Relaxed structures from a DFT study of the gas-phase reaction Si(CH3)3(OCH3) + C6H5OH → Si(CH3)3(OC6H5) + CH3OH; second reactant: a molecular model of a phenolic hydroxyl, surface modeled: an oxidised carbon mask, or a resist

They can include metastable forms and fragments. Learned potentials proposed many of the starting structures.

The reactants' complex (10 C, 18 H, 2 O and 1 Si atoms, singlet), relaxed in ωB97X-D3(BJ):
31
pbc="F F F"
C -0.592 -1.676 -2.309
H -1.157 -1.508 -3.242
H 0.471 -1.833 -2.563
H -0.973 -2.591 -1.83
O -0.755 -0.594 -1.409
Si -0.221 0.957 -1.761
C -1.045 1.541 -3.33
H -2.143 1.516 -3.235
H -0.761 0.925 -4.198
H -0.749 2.579 -3.551
C 1.632 0.931 -1.987
H 2.001 1.949 -2.196
H 1.938 0.291 -2.83
H 2.138 0.571 -1.078
C -0.712 1.983 -0.294
H -0.445 3.039 -0.461
H -0.2 1.641 0.619
H -1.797 1.926 -0.115
O -1.675 -0.991 1.169
H -1.353 -0.92 0.248
C -0.628 -0.944 2.035
C 0.708 -0.992 1.61
H 0.93 -1.079 0.544
C 1.74 -0.935 2.55
H 2.778 -0.974 2.207
C 1.459 -0.836 3.913
H 2.27 -0.793 4.645
C 0.125 -0.797 4.33
H -0.111 -0.723 5.396
C -0.914 -0.849 3.404
H -1.96 -0.815 3.718
